Relaxed surfaces of Ca3Al2Ge3O12 (Ia-3d)

Miller indices refer to the conventional cell with roughly a = 12.1 Å. A slab's termination, or an adsorbate's site, needn't be the most stable one. Unless it was free, the lattice is the bulk crystal's, which may come from another functional.

A (100) slab (16 Al, 24 Ca, 24 Ge and 96 O atoms), relaxed in r2SCAN with the first 68 atoms held:
160
Lattice="12.1172 0 0 0 12.1172 0 0 0 27.1372" pbc="T T F"
O 8.687 1.24 11.475
O 3.43 4.818 11.475
O 9.489 7.299 11.475
O 2.628 10.877 11.475
O 4.818 2.451 11.653
O 7.299 3.608 11.653
O 1.24 8.509 11.653
O 10.877 9.666 11.653
Ge 1.515 0 12.054
Ca 4.544 0 12.054
Ge 7.573 0 12.054
Ca 10.603 0 12.054
Al 3.029 3.029 12.054
Al 9.088 3.029 12.054
Ca 1.515 6.059 12.054
Ge 4.544 6.059 12.054
Ca 7.573 6.059 12.054
Ge 10.603 6.059 12.054
Al 3.029 9.088 12.054
Al 9.088 9.088 12.054
O 10.877 2.451 12.455
O 1.24 3.608 12.455
O 7.299 8.509 12.455
O 4.818 9.666 12.455
O 2.628 1.24 12.632
O 9.489 4.818 12.632
O 3.43 7.299 12.632
O 8.687 10.877 12.632
O 6.46 0.579 13.294
O 5.658 5.48 13.294
O 11.716 6.637 13.294
O 0.401 11.539 13.294
Ge 0 3.029 13.569
Ca 6.059 3.029 13.569
Ca 0 9.088 13.569
Ge 6.059 9.088 13.569
O 8.509 2.628 13.843
O 3.608 3.43 13.843
O 9.666 8.687 13.843
O 2.451 9.489 13.843
O 10.328 0.401 14.505
O 1.789 5.658 14.505
O 7.847 6.46 14.505
O 4.27 11.716 14.505
O 0.579 1.789 14.682
O 11.539 4.27 14.682
O 5.48 7.847 14.682
O 6.637 10.328 14.682
Al 0 0 15.083
Al 6.059 0 15.083
Ca 3.029 1.515 15.083
Ge 9.088 1.515 15.083
Ge 3.029 4.544 15.083
Ca 9.088 4.544 15.083
Al 0 6.059 15.083
Al 6.059 6.059 15.083
Ca 3.029 7.573 15.083
Ge 9.088 7.573 15.083
Ge 3.029 10.603 15.083
Ca 9.088 10.603 15.083
O 5.48 1.789 15.484
O 6.637 4.27 15.484
O 0.579 7.847 15.484
O 11.539 10.328 15.484
O 7.847 0.401 15.662
O 4.27 5.658 15.662
O 10.328 6.46 15.662
O 1.789 11.716 15.662
O 2.473 2.645 7.628
Ge 0.615 2.935 7.562
O 3.586 8.703 7.628
Ge 5.442 8.993 7.564
O 8.734 3.443 7.674
O 9.44 9.501 7.674
O 1.73 0.196 8.5
O 11.783 1.759 8.516
O 10.38 5.727 8.493
O 4.329 6.255 8.5
O 6.393 7.818 8.515
O 7.795 11.785 8.493
O 0.632 4.397 8.594
O 5.426 10.456 8.593
Ca 8.97 1.612 8.903
Ge 9.115 4.554 8.894
Ca 9.207 7.671 8.904
Ge 9.06 10.613 8.894
Ge 2.836 1.464 8.952
Ge 3.222 7.522 8.953
Ca 3.083 4.497 9.056
Ca 2.974 10.556 9.057
Al 6.16 0.012 9.175
O 4.282 0.511 9.247
Al 6.002 6.006 9.2
Al 12.016 6.07 9.175
O 1.776 6.57 9.247
Al 0.056 12.066 9.2
O 7.804 5.719 9.376
O 10.371 11.778 9.376
O 6.653 1.734 9.468
O 5.456 4.266 9.454
O 11.523 7.792 9.468
O 0.602 10.325 9.454
O 2.453 2.586 10.262
O 9.665 3.48 10.26
O 3.606 8.645 10.262
O 8.51 9.539 10.26
Ge 6.072 3.009 10.495
Ca 12.024 3.061 10.532
Ca 6.152 9.12 10.532
Ge 12.104 9.068 10.495
O 0.385 0.623 10.856
O 11.772 5.447 10.865
O 5.673 6.682 10.856
O 6.404 11.505 10.865
O 9.723 2.628 16.244
O 2.395 3.43 16.242
O 8.452 8.687 16.244
O 3.664 9.488 16.242
Ge 6.059 3.029 16.611
Ge 0 9.088 16.611
O 11.706 0.563 16.897
Ca -0.001 3.029 16.854
O 0.412 5.495 16.896
O 6.469 6.622 16.897
Ca 6.059 9.088 16.854
O 5.647 11.554 16.896
O 3.44 1.278 17.494
O 8.677 4.781 17.496
O 2.619 7.336 17.494
O 9.499 10.839 17.496
O 7.327 2.523 17.774
O 4.79 3.536 17.773
O 10.848 8.581 17.774
O 1.269 9.594 17.773
Al 9.185 2.943 17.914
Al 2.933 3.116 17.914
Al 8.991 9.001 17.914
Al 3.126 9.174 17.914
Ge 4.537 0.046 18.153
Ca 1.468 0.062 18.171
Ge 7.58 6.013 18.154
Ca 10.649 5.998 18.169
Ge 1.522 6.105 18.153
Ca 4.59 6.121 18.172
Ca 7.527 12.056 18.169
Ge 10.596 12.071 18.154
O 1.475 2.331 18.531
O 10.642 3.728 18.531
O 4.584 8.39 18.531
O 7.534 9.787 18.531
O 9.441 1.219 18.622
O 2.677 4.84 18.621
O 8.735 7.277 18.622
O 3.382 10.899 18.621
O 5.577 0.803 19.334
O 6.54 5.256 19.334
O 0.482 6.862 19.334
O 11.636 11.314 19.335
Ca 6.059 3.029 19.585
Ca 0 9.088 19.585

A (100) slab (16 Al, 24 Ca, 24 Ge and 96 O atoms), relaxed in r2SCAN with the first 68 atoms held:
160
Lattice="12.1172 0 0 0 12.1172 0 0 0 27.9765" pbc="T T F"
Ge 1.515 0 11.78
Ca 4.544 0 11.78
Ge 7.573 0 11.78
Ca 10.603 0 11.78
Al 3.029 3.029 11.78
Al 9.088 3.029 11.78
Ca 1.515 6.059 11.78
Ge 4.544 6.059 11.78
Ca 7.573 6.059 11.78
Ge 10.603 6.059 11.78
Al 3.029 9.088 11.78
Al 9.088 9.088 11.78
O 10.877 2.451 12.181
O 1.24 3.608 12.181
O 7.299 8.509 12.181
O 4.818 9.666 12.181
O 2.628 1.24 12.358
O 9.489 4.818 12.358
O 3.43 7.299 12.358
O 8.687 10.877 12.358
O 6.46 0.579 13.02
O 5.658 5.48 13.02
O 11.716 6.637 13.02
O 0.401 11.539 13.02
Ge 0 3.029 13.294
Ca 6.059 3.029 13.294
Ca 0 9.088 13.294
Ge 6.059 9.088 13.294
O 8.509 2.628 13.569
O 3.608 3.43 13.569
O 9.666 8.687 13.569
O 2.451 9.489 13.569
O 10.328 0.401 14.23
O 1.789 5.658 14.23
O 7.847 6.46 14.23
O 4.27 11.716 14.23
O 0.579 1.789 14.408
O 11.539 4.27 14.408
O 5.48 7.847 14.408
O 6.637 10.328 14.408
Al 0 0 14.809
Al 6.059 0 14.809
Ca 3.029 1.515 14.809
Ge 9.088 1.515 14.809
Ge 3.029 4.544 14.809
Ca 9.088 4.544 14.809
Al 0 6.059 14.809
Al 6.059 6.059 14.809
Ca 3.029 7.573 14.809
Ge 9.088 7.573 14.809
Ge 3.029 10.603 14.809
Ca 9.088 10.603 14.809
O 5.48 1.789 15.21
O 6.637 4.27 15.21
O 0.579 7.847 15.21
O 11.539 10.328 15.21
O 7.847 0.401 15.388
O 4.27 5.658 15.388
O 10.328 6.46 15.388
O 1.789 11.716 15.388
O 9.666 2.628 16.049
O 2.451 3.43 16.049
O 8.509 8.687 16.049
O 3.608 9.489 16.049
Ca 0 3.029 16.324
Ge 6.059 3.029 16.324
Ge 0 9.088 16.324
Ca 6.059 9.088 16.324
O 3.33 2.607 7.358
O 8.787 3.452 7.358
O 2.728 8.666 7.358
O 9.389 9.51 7.358
O 1.525 0.412 8.172
O 10.592 5.647 8.172
O 4.533 6.47 8.172
O 7.584 11.705 8.172
Ge 2.913 1.489 8.549
Ge 9.204 4.569 8.549
Ge 3.146 7.548 8.549
Ge 8.972 10.628 8.549
Ca 8.828 1.635 8.588
Ca 3.289 4.423 8.588
Ca 9.348 7.694 8.588
Ca 2.769 10.482 8.588
O 4.292 0.214 8.871
O 7.825 5.844 8.871
O 1.767 6.273 8.871
O 10.351 11.903 8.871
Al 6.107 0.197 8.977
Al 6.01 5.861 8.977
Al 12.068 6.256 8.977
Al 0.049 11.92 8.977
O 6.637 1.827 9.152
O 5.48 4.232 9.152
O 11.539 7.885 9.152
O 0.579 10.29 9.152
O 2.402 2.588 9.923
O 9.715 3.471 9.923
O 3.656 8.646 9.923
O 8.461 9.529 9.923
Ca 0 3.029 10.327
Ge 6.059 3.029 10.25
Ge 0 9.088 10.25
Ca 6.059 9.088 10.327
O 0.324 0.613 10.552
O 11.793 5.446 10.552
O 5.734 6.672 10.552
O 6.383 11.504 10.552
O 8.662 1.227 11.11
O 3.455 4.831 11.11
O 9.514 7.286 11.11
O 2.603 10.89 11.11
O 4.803 2.399 11.304
O 7.314 3.66 11.304
O 1.256 8.458 11.304
O 10.861 9.718 11.304
O 11.641 0.555 16.634
O 0.477 5.504 16.634
O 6.535 6.613 16.634
O 5.582 11.563 16.634
O 3.259 1.349 17.292
O 8.858 4.71 17.292
O 2.799 7.407 17.292
O 9.318 10.768 17.292
O 7.31 2.537 17.468
O 4.807 3.522 17.468
O 10.865 8.595 17.468
O 1.252 9.58 17.468
Al 9.138 2.829 17.708
Al 2.979 3.23 17.708
Al 9.038 8.888 17.708
Al 3.079 9.288 17.708
Ge 4.406 0.114 17.867
Ge 7.711 5.944 17.867
Ge 1.653 6.173 17.867
Ge 10.464 12.003 17.867
O 1.331 2.756 18.254
O 10.786 3.303 18.254
O 4.728 8.815 18.254
O 7.39 9.361 18.254
O 9.27 1.102 18.38
O 2.847 4.957 18.38
O 8.905 7.16 18.38
O 3.212 11.016 18.38
Ca 1.276 0.354 18.453
Ca 10.842 5.704 18.453
Ca 4.783 6.413 18.453
Ca 7.334 11.763 18.453
O 5.426 0.947 18.993
O 6.691 5.112 18.993
O 0.633 7.006 18.993
O 11.484 11.17 18.993
Ca 6.059 3.029 19.328
Ca 0 9.088 19.328
Ge 0 3.029 19.511
Ge 6.059 9.088 19.511
O 0.115 1.459 20.159
O 12.002 4.6 20.159
O 5.943 7.517 20.159
O 6.174 10.659 20.159
